Relaxed structures from a DFT study of these cases:
- an O vacancy with added N near the interface of SiO2 on Si0.5Ge0.5(001) strained to Si
- an O vacancy near the interface of SiO2 on Si0.5Ge0.5(001) strained to Si

They can include metastable forms and reference structures, such as a clean host or a free molecule. Learned potentials proposed many of the starting structures, and made any amorphous part.

A periodic cell (Ge44H6NO68Si89, net moment 1 μB), relaxed in HSE06:
208
Lattice="10.8886 0 0 0 10.8886 0 0.5626 0.159 30.5215" pbc="T T T"
O 2.874 8.145 0.156
O 8.378 2.661 0.277
Si 4.404 4.15 0.633
Si 1.703 7.071 0.601
Si 3.942 9.307 0.642
Si 1.323 1.217 0.714
Si 7.285 1.533 0.774
Si 7.513 7.338 0.781
Si 9.148 9.097 0.755
Si 9.447 3.773 0.861
Si 2.813 5.391 1.882
Si 8.314 5.484 2.017
Ge 0.143 8.219 1.972
Ge 5.63 8.217 1.956
Si 2.806 10.854 2.016
Ge 5.717 2.789 2.052
Si 8.282 10.81 2.124
Ge 0.117 2.619 2.182
Ge 4.212 6.757 3.32
Ge 4.214 1.376 3.362
Si 1.545 4.074 3.401
Ge 9.717 6.783 3.439
Si 1.491 9.535 3.444
Si 7.019 4.147 3.481
Si 6.885 9.544 3.492
Ge 9.625 1.254 3.565
Si 2.893 2.756 4.795
Ge 5.559 5.422 4.841
Si 2.88 8.165 4.752
Si 8.31 8.184 4.8
Si 8.324 2.755 4.857
Ge 0.178 5.385 4.855
Ge 0.147 10.796 4.937
Ge 5.532 10.89 4.872
Ge 1.553 1.373 6.227
Ge 6.966 1.384 6.25
Si 4.197 4.073 6.245
Ge 1.573 6.806 6.221
Ge 6.979 6.813 6.226
Si 4.156 9.502 6.221
Si 9.667 4.057 6.257
Si 9.611 9.474 6.279
Si 2.872 5.412 7.645
Si 8.306 5.396 7.619
Ge 0.151 8.16 7.645
Ge 5.579 8.204 7.631
Si 2.843 10.843 7.628
Si 8.291 10.855 7.646
Ge 0.162 2.733 7.664
Ge 5.591 2.763 7.662
Ge 4.183 1.347 9.016
Ge 9.65 6.755 9.033
Si 1.512 9.524 9.047
Ge 9.636 1.341 9.063
Si 1.55 4.072 9.051
Si 6.994 4.087 9.061
Ge 4.205 6.802 9.058
Si 6.95 9.538 9.05
Si 2.89 2.74 10.44
Si 2.853 8.203 10.447
Si 8.3 8.163 10.39
Ge 5.556 10.879 10.446
Si 8.312 2.744 10.472
Ge 5.607 5.411 10.463
Ge 11.037 5.372 10.45
Ge 11.025 10.839 10.477
Ge 1.538 6.776 11.839
Si 9.594 9.474 11.811
Ge 1.565 1.358 11.85
Ge 6.92 1.389 11.871
Si 4.227 4.062 11.856
Si 9.67 4.056 11.881
Ge 7.004 6.81 11.861
Si 4.165 9.563 11.851
Si 2.917 5.408 13.233
Ge 10.953 8.113 13.202
Ge 5.583 8.238 13.196
Si 8.221 10.79 13.174
Ge 11.078 2.723 13.274
Si 8.34 5.405 13.264
Si 2.863 10.883 13.308
Ge 5.562 2.777 13.359
Ge 9.605 1.236 14.503
Si 1.461 9.442 14.54
Ge 4.248 6.847 14.62
Si 1.602 4.101 14.651
Si 7.032 4.125 14.717
Ge 9.626 6.768 14.741
Si 6.904 9.533 14.674
Ge 4.176 1.381 14.812
Si 10.923 10.687 15.853
Si 8.383 2.656 15.959
Si 2.786 8.159 15.953
Ge 11.13 5.408 16.071
Ge 5.829 5.705 16.064
Si 8.228 8.191 16.067
Si 3.034 2.996 16.191
Ge 5.608 10.878 16.186
O 1.059 0.834 16.592
Si 10.109 3.607 17.212
Si 7.32 1.164 17.411
Si 4.234 4.609 17.406
Si 1.832 6.587 17.418
Si 3.969 9.576 17.354
Si 9.407 9.714 17.352
Si 0.825 1.988 17.701
O 2.335 2.597 17.663
Ge 6.929 7.132 17.794
N 3.069 5.627 17.916
O 8.411 10.916 17.856
H 3.063 10.53 18.048
O 5.156 3.916 18.547
H 9.678 4.005 18.563
O 1.051 7.307 18.655
O 9.906 8.966 18.717
O 6.895 1.965 18.763
Si 5.321 8.53 18.899
O 11.235 1.243 19.052
Si 6.398 3.367 19.392
Si 10.611 7.698 19.447
O 7.62 4.438 19.462
O 9.603 6.418 19.495
Si 8.037 6 19.681
O 5.919 9.839 19.715
O 4.779 7.52 20.072
Si 10.944 1.263 20.635
O 5.86 3.108 20.876
O 11.046 8.17 20.93
O 9.356 1.205 21.001
O 0.688 2.63 21.18
Si 5.651 10.414 21.21
O 4.662 0.796 21.276
O 7.745 6.319 21.256
O 0.719 10.802 21.251
O 3.276 2.983 21.519
Si 4.73 2.348 21.733
Si 4.588 7.684 21.674
O 7.06 10.901 21.801
O 1.611 4.986 21.917
Si 10.947 9.465 21.886
O 3.064 7.289 22.029
Si 8.605 0.274 22.105
Si 1.803 3.368 22.072
O 4.955 9.217 22.059
O 9.37 9.741 22.142
O 5.55 6.706 22.516
Si 7.037 6.117 22.703
Si 2.343 6.093 22.838
O 6.99 4.561 23.162
O 5.229 2.525 23.264
O 0.794 9.18 23.285
O 8.719 0.978 23.545
O 1.542 2.84 23.571
O 3.479 5.263 23.636
O 1.345 6.712 23.938
O 7.762 6.958 23.881
Si 6.207 3.499 24.111
H 1.979 3.256 24.318
Si 0.685 8.087 24.462
O 10.048 7.777 24.802
Si 8.097 1.215 25.004
O 7.207 2.564 24.964
O 5.332 4.345 25.175
Si 3.925 5.12 25.168
Si 8.614 7.229 25.226
O 7.206 10.808 25.441
O 2.745 4.217 25.827
O 4.064 6.569 25.849
O 1.406 8.648 25.773
O 9.338 1.453 26.011
O 8.762 5.828 26.04
O 7.963 8.37 26.183
O 5.451 8.831 26.22
Si 6.893 9.559 26.431
H 2.852 10.624 26.402
O 0.786 2.67 26.677
Si 4.563 7.664 26.929
Si 2.168 9.447 26.948
Si 10.175 2.23 27.143
Si 2.055 3.558 27.127
O 9.392 3.613 27.494
Si 9.004 5.191 27.507
O 3.27 8.406 27.564
O 3.16 2.626 27.841
O 5.332 4.16 27.933
O 6.918 10.177 27.935
O 5.434 6.842 28.03
O 1.641 4.753 28.116
O 1.101 9.942 28.062
O 10.217 6.028 28.211
O 5.406 1.463 28.282
O 7.635 5.364 28.343
O 10.356 1.168 28.361
Si 4.601 2.838 28.532
Si 6.052 5.458 28.606
Si 6.176 0.234 29.015
Si 0.605 5.524 29.077
Si 11.028 10.757 29.073
O 9.925 9.741 29.7
O 1.435 6.708 29.799
O 5.117 10.22 29.845
H 7.78 7.257 29.875
O 7.266 0.91 29.989
O 4.431 3.156 30.111
O 10.919 4.477 30.15
O 5.778 5.391 30.209
H 2.495 2.264 30.251
O 0.958 0.336 30.38

A periodic cell (Ge44H6NO68Si89, net moment 1 μB), relaxed in HSE06:
208
Lattice="10.8886 0 0 0 10.8886 0 0.5626 0.159 30.5215" pbc="T T T"
O 2.883 8.163 0.141
O 8.39 2.679 0.261
Si 4.421 4.153 0.613
Si 1.709 7.088 0.572
Si 3.949 9.322 0.632
Si 1.34 1.221 0.683
Si 7.303 1.543 0.751
Si 9.455 3.793 0.845
Si 7.53 7.352 0.769
Si 9.166 9.108 0.75
Si 2.832 5.41 1.852
Ge 5.647 8.237 1.938
Ge 5.744 2.806 2.034
Si 8.333 5.504 2.01
Ge 0.167 8.239 1.961
Si 2.826 10.879 2.004
Si 8.31 10.832 2.11
Ge 0.141 2.637 2.15
Ge 4.245 1.401 3.34
Ge 4.23 6.777 3.294
Si 1.57 4.096 3.367
Ge 9.744 6.804 3.421
Si 1.516 9.56 3.428
Ge 9.656 1.281 3.544
Si 7.042 4.165 3.464
Si 6.911 9.567 3.468
Si 2.913 8.195 4.738
Si 2.933 2.796 4.769
Si 8.36 2.786 4.844
Ge 0.218 5.414 4.831
Ge 5.588 5.454 4.819
Si 8.344 8.216 4.782
Ge 5.57 0.034 4.852
Ge 0.185 10.833 4.926
Ge 1.603 1.419 6.195
Ge 7.005 1.413 6.229
Si 4.236 4.11 6.226
Si 9.711 4.094 6.232
Ge 1.606 6.835 6.2
Ge 7.012 6.844 6.196
Si 4.199 9.538 6.196
Si 9.649 9.508 6.257
Ge 0.225 2.786 7.642
Ge 5.641 2.802 7.649
Si 8.353 5.442 7.595
Si 2.919 5.458 7.634
Ge 0.194 8.2 7.634
Ge 5.627 8.245 7.611
Si 2.9 10.899 7.606
Si 8.339 10.895 7.635
Ge 4.246 1.387 9.008
Ge 9.712 1.385 9.02
Si 1.602 4.126 9.043
Si 7.058 4.126 9.032
Ge 9.683 6.803 9.014
Ge 4.247 6.86 9.035
Si 1.562 9.589 9.004
Si 7.004 9.568 9.03
Si 2.946 2.784 10.435
Si 8.419 2.799 10.44
Ge 0.199 5.447 10.446
Ge 5.663 5.462 10.425
Si 8.353 8.213 10.405
Si 2.91 8.301 10.421
Ge 5.63 10.912 10.446
Ge 0.193 10.887 10.466
Ge 1.621 1.394 11.838
Ge 7.072 1.401 11.803
Si 4.295 4.121 11.816
Ge 7.04 6.848 11.841
Ge 1.553 6.923 11.79
Si 9.665 9.531 11.82
Si 9.759 4.102 11.881
Si 4.223 9.626 11.863
Si 2.949 5.546 13.107
Ge 5.72 2.8 13.226
Si 8.398 5.458 13.242
Ge 5.627 8.27 13.214
Si 8.34 10.851 13.224
Ge 0.301 2.781 13.309
Ge 11.023 8.234 13.281
Si 2.92 10.954 13.347
Ge 9.741 1.295 14.581
Si 7.097 4.143 14.648
Si 1.744 4.242 14.568
Ge 4.244 6.881 14.587
Ge 4.318 1.505 14.706
Ge 9.652 6.819 14.725
Si 1.546 9.542 14.676
Si 6.968 9.564 14.661
Si 3.599 3.494 15.85
Si 8.435 2.712 15.973
Ge 5.457 5.302 15.971
Ge 11.182 5.448 16.014
Si 2.808 8.117 16.044
Si 8.18 8.149 16.109
Si 11.073 10.849 16.061
Ge 5.621 10.917 16.124
O 1.186 1.049 16.812
Si 10.15 3.699 17.221
Si 4 9.626 17.341
Si 7.29 1.204 17.364
Si 9.382 9.746 17.404
Si 1.776 6.531 17.506
Ge 6.683 6.938 17.678
O 8.354 10.945 17.83
Si 0.838 2.139 17.984
H 3.079 10.597 17.991
Si 3.269 3.908 18.079
N 2.831 5.479 18.163
H 9.623 4.223 18.493
O 2.185 2.773 18.631
O 0.869 7.35 18.594
O 6.733 1.951 18.691
O 4.756 3.685 18.74
O 9.765 9.002 18.807
Si 5.263 8.486 18.9
O 10.937 1.253 19.095
Si 6.152 3.275 19.411
O 7.333 4.398 19.397
O 9.399 6.408 19.406
Si 10.441 7.662 19.436
Si 7.838 5.941 19.611
O 5.924 9.717 19.796
O 4.642 7.475 20.034
Si 10.776 1.16 20.688
O 5.806 2.946 20.942
O 10.881 8.03 20.951
O 9.198 1.089 21.077
O 7.636 6.234 21.214
O 0.575 10.667 21.2
O 4.587 0.664 21.344
O 0.576 2.463 21.314
Si 5.576 10.28 21.283
O 3.199 2.844 21.606
Si 4.462 7.57 21.64
Si 4.66 2.214 21.804
Si 10.84 9.342 21.889
O 1.512 4.831 21.973
O 2.943 7.153 21.988
O 6.95 10.751 21.966
O 4.827 9.087 22.088
Si 8.503 0.152 22.201
Si 1.718 3.216 22.152
O 9.282 9.628 22.238
O 5.438 6.582 22.46
Si 6.937 6.03 22.661
Si 2.251 5.972 22.841
O 6.922 4.477 23.135
O 5.174 2.421 23.331
O 0.767 9.076 23.251
O 8.686 0.901 23.611
O 3.422 5.188 23.634
O 1.495 2.723 23.672
O 7.64 6.883 23.854
O 1.275 6.609 23.956
Si 6.161 3.434 24.12
H 1.963 3.164 24.384
Si 0.611 7.997 24.436
O 9.953 7.721 24.71
O 7.184 2.542 24.993
Si 8.064 1.19 25.054
O 5.301 4.312 25.174
Si 3.896 5.086 25.156
Si 8.53 7.175 25.17
O 7.161 10.796 25.493
O 2.729 4.195 25.848
O 4.045 6.547 25.815
O 1.284 8.556 25.779
O 8.725 5.791 26.008
O 9.308 1.437 26.059
O 7.901 8.319 26.144
O 5.401 8.828 26.236
H 2.781 10.537 26.278
Si 6.857 9.521 26.441
O 0.772 2.662 26.716
Si 4.515 7.641 26.907
Si 2.099 9.393 26.891
Si 10.156 2.229 27.169
Si 2.051 3.543 27.15
O 9.373 3.614 27.51
Si 8.992 5.194 27.483
O 3.204 8.364 27.527
O 3.164 2.612 27.857
O 5.345 4.147 27.925
O 5.388 6.827 28.016
O 1.079 9.952 28.022
O 6.918 10.12 27.957
O 1.656 4.75 28.136
O 10.222 6.033 28.163
O 5.431 1.455 28.261
O 7.632 5.397 28.33
O 10.344 1.18 28.398
Si 4.618 2.824 28.521
Si 6.046 5.461 28.585
Si 6.191 0.226 29.003
Si 0.602 5.546 29.052
Si 11.035 10.756 29.062
O 9.938 9.737 29.696
O 1.425 6.737 29.777
O 5.114 10.243 29.843
H 7.806 7.265 29.862
O 7.283 0.908 29.975
O 4.462 3.141 30.106
O 10.906 4.518 30.137
H 2.502 2.268 30.214
O 5.785 5.397 30.191
O 0.992 0.316 30.362

A periodic cell (Ge44H6O69Si89), relaxed in r2SCAN:
208
Lattice="10.8886 0 0 0 10.8886 0 0.5626 0.159 30.5215" pbc="T T T"
O 2.879 8.168 0.125
O 8.395 2.677 0.244
Si 4.419 4.14 0.622
Si 1.705 7.093 0.571
Si 3.947 9.327 0.627
Si 1.341 1.241 0.694
Si 7.306 1.545 0.752
Si 9.457 3.795 0.838
Si 7.523 7.356 0.76
Si 9.164 9.104 0.754
Si 2.821 5.402 1.845
Ge 5.644 8.243 1.935
Ge 5.753 2.808 2.04
Si 8.335 5.507 2
Ge 0.17 8.242 1.963
Si 2.835 10.892 2.001
Si 8.311 10.834 2.111
Ge 0.132 2.645 2.157
Ge 4.252 1.405 3.348
Ge 4.228 6.774 3.289
Si 1.564 4.099 3.376
Ge 9.745 6.805 3.422
Si 1.52 9.569 3.428
Si 7.048 4.17 3.469
Si 6.909 9.569 3.473
Ge 9.653 1.282 3.55
Si 2.916 8.196 4.733
Si 2.935 2.799 4.77
Si 8.363 2.787 4.848
Ge 0.215 5.419 4.837
Ge 5.588 5.456 4.817
Si 8.347 8.218 4.782
Ge 5.573 0.035 4.857
Ge 0.187 10.838 4.925
Ge 1.605 1.423 6.201
Ge 7.007 1.417 6.237
Si 4.239 4.112 6.234
Si 9.712 4.095 6.243
Ge 1.609 6.841 6.204
Ge 7.012 6.847 6.198
Si 4.201 9.537 6.203
Si 9.654 9.511 6.263
Ge 0.229 2.788 7.644
Ge 5.644 2.805 7.649
Si 8.35 5.446 7.593
Si 2.92 5.462 7.635
Ge 0.2 8.204 7.633
Ge 5.634 8.246 7.61
Si 2.899 10.902 7.602
Si 8.342 10.899 7.635
Ge 4.248 1.388 9.01
Ge 9.714 1.387 9.029
Si 7.057 4.131 9.04
Ge 9.687 6.805 9.014
Ge 4.253 6.864 9.041
Si 1.565 9.593 9.013
Si 7.008 9.57 9.038
Si 1.604 4.128 9.053
Si 2.948 2.778 10.432
Si 8.423 2.805 10.437
Ge 0.197 5.45 10.438
Ge 5.665 5.465 10.425
Si 8.364 8.215 10.4
Si 2.92 8.307 10.418
Ge 5.629 10.914 10.438
Ge 0.193 10.886 10.463
Ge 1.623 1.388 11.848
Ge 7.071 1.403 11.798
Si 4.292 4.125 11.816
Ge 7.051 6.85 11.842
Ge 1.555 6.928 11.782
Si 9.669 9.534 11.829
Si 9.763 4.111 11.888
Si 4.233 9.63 11.875
Si 2.943 5.554 13.096
Ge 5.722 2.802 13.21
Si 8.407 5.466 13.245
Ge 5.647 8.277 13.198
Si 8.339 10.858 13.217
Ge 0.298 2.776 13.288
Ge 11.037 8.238 13.274
Si 2.92 10.949 13.354
Ge 9.747 1.293 14.579
Si 7.109 4.128 14.636
Si 1.74 4.236 14.557
Ge 4.268 6.877 14.564
Ge 4.34 1.5 14.714
Ge 9.663 6.84 14.734
Si 1.544 9.53 14.701
Si 6.978 9.563 14.661
Si 3.62 3.508 15.809
Ge 5.498 5.314 15.937
Si 8.424 2.692 15.967
Ge 11.154 5.407 16.002
Si 2.858 8.114 16.045
Si 8.209 8.183 16.121
Ge 5.634 10.908 16.123
Si 11.082 10.87 16.062
O 1.201 1.09 16.806
Si 10.106 3.692 17.245
Si 7.277 1.202 17.375
Si 1.732 6.541 17.447
Si 4.012 9.641 17.362
Si 9.4 9.784 17.43
Ge 6.706 6.972 17.676
O 8.353 10.966 17.904
Si 0.804 2.15 17.987
Si 3.263 3.884 18.024
H 3.065 10.6 17.997
O 2.736 5.435 18.136
H 9.596 4.228 18.518
O 6.63 2 18.643
O 2.137 2.856 18.635
O 0.929 7.261 18.664
O 4.698 3.837 18.794
O 9.852 9.009 18.805
Si 5.282 8.499 18.902
O 10.966 1.223 19.105
Si 6.114 3.327 19.407
O 7.313 4.426 19.4
O 9.41 6.418 19.401
Si 10.472 7.653 19.456
Si 7.837 5.971 19.612
O 5.961 9.707 19.818
O 4.616 7.473 20.011
Si 10.776 1.14 20.7
O 5.779 2.961 20.93
O 10.905 8.014 20.973
O 9.191 1.058 21.065
O 7.652 6.257 21.219
O 0.582 10.655 21.227
O 4.594 0.658 21.339
O 0.56 2.457 21.319
Si 5.585 10.272 21.302
O 3.183 2.823 21.598
Si 4.449 7.558 21.627
Si 4.652 2.209 21.808
Si 10.848 9.326 21.919
O 1.512 4.826 21.953
O 2.928 7.143 21.976
O 6.947 10.747 22.008
O 4.821 9.071 22.085
Si 8.508 0.136 22.216
Si 1.707 3.21 22.157
O 9.282 9.605 22.245
O 5.422 6.55 22.425
Si 6.93 6.025 22.657
Si 2.25 5.958 22.842
O 6.934 4.464 23.111
O 5.175 2.42 23.33
O 0.773 9.061 23.282
O 8.719 0.9 23.614
O 3.427 5.167 23.622
O 1.483 2.732 23.68
O 7.595 6.885 23.865
O 1.278 6.584 23.965
Si 6.175 3.433 24.116
H 1.959 3.169 24.395
Si 0.6 7.966 24.457
O 9.934 7.681 24.68
O 7.199 2.537 24.985
Si 8.08 1.182 25.059
O 5.324 4.328 25.163
Si 3.905 5.084 25.152
Si 8.51 7.158 25.175
O 7.168 10.786 25.476
O 2.745 4.181 25.842
O 4.04 6.554 25.797
O 1.248 8.505 25.82
O 8.699 5.768 26.003
O 9.317 1.424 26.071
O 7.908 8.31 26.153
O 5.402 8.83 26.225
H 2.754 10.499 26.237
Si 6.862 9.518 26.442
O 0.772 2.67 26.714
Si 4.518 7.641 26.902
Si 2.087 9.373 26.898
Si 10.162 2.227 27.183
Si 2.058 3.543 27.154
O 9.364 3.605 27.516
Si 8.985 5.186 27.489
O 3.207 8.359 27.531
O 3.163 2.6 27.859
O 5.332 4.149 27.915
O 5.397 6.827 28.003
O 1.088 9.958 28.032
O 6.933 10.119 27.953
O 1.672 4.766 28.126
O 10.225 6.033 28.143
O 5.443 1.449 28.232
O 7.63 5.389 28.343
O 10.354 1.188 28.417
Si 4.623 2.813 28.519
Si 6.04 5.457 28.589
Si 6.195 0.225 28.998
Si 0.605 5.553 29.045
Si 11.042 10.759 29.08
O 9.939 9.738 29.696
O 1.413 6.756 29.766
O 5.108 10.24 29.824
H 7.792 7.283 29.85
O 7.285 0.911 29.969
O 4.487 3.113 30.108
O 10.911 4.508 30.117
H 2.468 2.301 30.214
O 5.768 5.396 30.192
O 1.004 0.315 30.378
